Relaxed crystal structures

TmOs2 (P63/mmc), relaxed in r2SCAN:
{"group": "P6_3/mmc", "cell": {"a": 5.243, "c": 8.778}, "sites": [["Tm", "4f", "1/3", "2/3", 0.0659], ["Os", "2a", 0, 0, 0], ["Os", "6h", 0.8278, 0.6556, 0.25]]}

NdOs2 (P63/mmc), relaxed in r2SCAN:
{"group": "P6_3/mmc", "cell": {"a": 5.327, "c": 9.146}, "sites": [["Nd", "4f", "1/3", "2/3", 0.0648], ["Os", "2a", 0, 0, 0], ["Os", "6h", 0.8305, 0.661, 0.25]]}

Os2B (P63/mmc), relaxed in r2SCAN:
{"group": "P6_3/mmc", "cell": {"a": 2.841, "c": 9.95}, "sites": [["B", "2c", "1/3", "2/3", 0.25], ["Os", "4f", "1/3", "2/3", 0.6076]]}

LiOsPt (P3m1), relaxed in r2SCAN:
{"group": "P3m1", "cell": {"a": 2.73, "c": 25.797}, "sites": [["Os", "1a", 0, 0, 0], ["Os", "1b", "1/3", "2/3", 0.0821], ["Os", "1a", 0, 0, 0.1659], ["Os", "1b", "1/3", "2/3", 0.2476], ["Pt", "1a", 0, 0, 0.3369], ["Li", "1b", "1/3", "2/3", 0.4195], ["Pt", "1a", 0, 0, 0.5026], ["Li", "1b", "1/3", "2/3", 0.5835], ["Pt", "1a", 0, 0, 0.6651], ["Li", "1b", "1/3", "2/3", 0.7465], ["Pt", "1a", 0, 0, 0.8276], ["Li", "1b", "1/3", "2/3", 0.9101]]}

Li6Os8Ir7 (P-3m1), relaxed in r2SCAN:
{"group": "P-3m1", "cell": {"a": 2.7, "c": 45.788}, "sites": [["Ir", "1a", 0, 0, 0], ["Li", "2d", "1/3", "2/3", 0.0474], ["Ir", "2c", 0, 0, 0.0948], ["Li", "2d", "1/3", "2/3", 0.1422], ["Ir", "2c", 0, 0, 0.1897], ["Li", "2d", "1/3", "2/3", 0.2371], ["Ir", "2d", "2/3", "1/3", 0.2867], ["Os", "2d", "1/3", "2/3", 0.3344], ["Os", "2d", "2/3", "1/3", 0.3808], ["Os", "2d", "1/3", "2/3", 0.4288], ["Os", "2d", "2/3", "1/3", 0.4764]]}

Li6Os8Ir7 (R-3m), no spin, relaxed in r2SCAN:
{"group": "R-3m", "cell": {"a": 2.7, "c": 137.23}, "sites": [["Ir", "3a", 0, 0, 0], ["Li", "6c", 0, 0, 0.3175], ["Ir", "6c", 0, 0, 0.0316], ["Li", "6c", 0, 0, 0.2859], ["Ir", "6c", 0, 0, 0.0633], ["Li", "6c", 0, 0, 0.2543], ["Ir", "6c", 0, 0, 0.0955], ["Os", "6c", 0, 0, 0.2219], ["Os", "6c", 0, 0, 0.1269], ["Os", "6c", 0, 0, 0.1904], ["Os", "6c", 0, 0, 0.1588]]}

Li6Os8Rh7 (P-3m1), relaxed in r2SCAN:
{"group": "P-3m1", "cell": {"a": 2.707, "c": 45.423}, "sites": [["Rh", "1a", 0, 0, 0], ["Li", "2d", "1/3", "2/3", 0.0472], ["Rh", "2c", 0, 0, 0.0946], ["Li", "2d", "1/3", "2/3", 0.1419], ["Rh", "2c", 0, 0, 0.1894], ["Li", "2d", "1/3", "2/3", 0.2362], ["Rh", "2d", "2/3", "1/3", 0.2858], ["Os", "2d", "1/3", "2/3", 0.3335], ["Os", "2d", "2/3", "1/3", 0.3801], ["Os", "2d", "1/3", "2/3", 0.4283], ["Os", "2d", "2/3", "1/3", 0.4763]]}

Li6Os8Rh7 (P-3m1), relaxed in PBEsol:
{"group": "P-3m1", "cell": {"a": 2.693, "c": 45.331}, "sites": [["Rh", "1a", 0, 0, 0], ["Li", "2d", "1/3", "2/3", 0.0473], ["Rh", "2c", 0, 0, 0.0946], ["Li", "2d", "1/3", "2/3", 0.1418], ["Rh", "2c", 0, 0, 0.1892], ["Li", "2d", "1/3", "2/3", 0.236], ["Rh", "2d", "2/3", "1/3", 0.2856], ["Os", "2d", "1/3", "2/3", 0.3332], ["Os", "2d", "2/3", "1/3", 0.38], ["Os", "2d", "1/3", "2/3", 0.4282], ["Os", "2d", "2/3", "1/3", 0.4762]]}

Ti6Os5Hg (P4/mmm), relaxed in r2SCAN:
{"group": "P4/mmm", "cell": {"a": 3.085, "c": 19.237}, "sites": [["Hg", "1a", 0, 0, 0], ["Ti", "2h", 0.5, 0.5, 0.1014], ["Os", "2g", 0, 0, 0.1791], ["Ti", "2h", 0.5, 0.5, 0.2605], ["Os", "2g", 0, 0, 0.34], ["Ti", "2h", 0.5, 0.5, 0.42], ["Os", "1b", 0, 0, 0.5]]}

Hf6Os5Hg (P4/mmm), relaxed in PBEsol:
{"group": "P4/mmm", "cell": {"a": 3.217, "c": 20.161}, "sites": [["Hg", "1a", 0, 0, 0], ["Hf", "2h", 0.5, 0.5, 0.0988], ["Os", "2g", 0, 0, 0.1781], ["Hf", "2h", 0.5, 0.5, 0.2594], ["Os", "2g", 0, 0, 0.3396], ["Hf", "2h", 0.5, 0.5, 0.4197], ["Os", "1b", 0, 0, 0.5]]}

Hf2Ti4Os5Hg (P4/mmm), relaxed in PBEsol:
{"group": "P4/mmm", "cell": {"a": 3.08, "c": 19.956}, "sites": [["Hg", "1a", 0, 0, 0], ["Hf", "2h", 0.5, 0.5, 0.1094], ["Os", "2g", 0, 0, 0.1942], ["Ti", "2h", 0.5, 0.5, 0.2703], ["Os", "2g", 0, 0, 0.3473], ["Ti", "2h", 0.5, 0.5, 0.4233], ["Os", "1b", 0, 0, 0.5]]}

Ti6Os5Cd (P4/mmm), relaxed in PBEsol:
{"group": "P4/mmm", "cell": {"a": 3.068, "c": 19.053}, "sites": [["Cd", "1a", 0, 0, 0], ["Ti", "2h", 0.5, 0.5, 0.1006], ["Os", "2g", 0, 0, 0.1779], ["Ti", "2h", 0.5, 0.5, 0.2597], ["Os", "2g", 0, 0, 0.3395], ["Ti", "2h", 0.5, 0.5, 0.4197], ["Os", "1b", 0, 0, 0.5]]}

Ti6Os5Zn (P4/mmm), relaxed in PBEsol:
{"group": "P4/mmm", "cell": {"a": 3.069, "c": 18.382}, "sites": [["Zn", "1a", 0, 0, 0], ["Ti", "2h", 0.5, 0.5, 0.0858], ["Os", "2g", 0, 0, 0.1665], ["Ti", "2h", 0.5, 0.5, 0.2509], ["Os", "2g", 0, 0, 0.3337], ["Ti", "2h", 0.5, 0.5, 0.4168], ["Os", "1b", 0, 0, 0.5]]}

Ti6Os5Cd (P4/mmm), relaxed in r2SCAN:
{"group": "P4/mmm", "cell": {"a": 3.089, "c": 19.16}, "sites": [["Cd", "1a", 0, 0, 0], ["Ti", "2h", 0.5, 0.5, 0.1008], ["Os", "2g", 0, 0, 0.1778], ["Ti", "2h", 0.5, 0.5, 0.2598], ["Os", "2g", 0, 0, 0.3395], ["Ti", "2h", 0.5, 0.5, 0.4198], ["Os", "1b", 0, 0, 0.5]]}
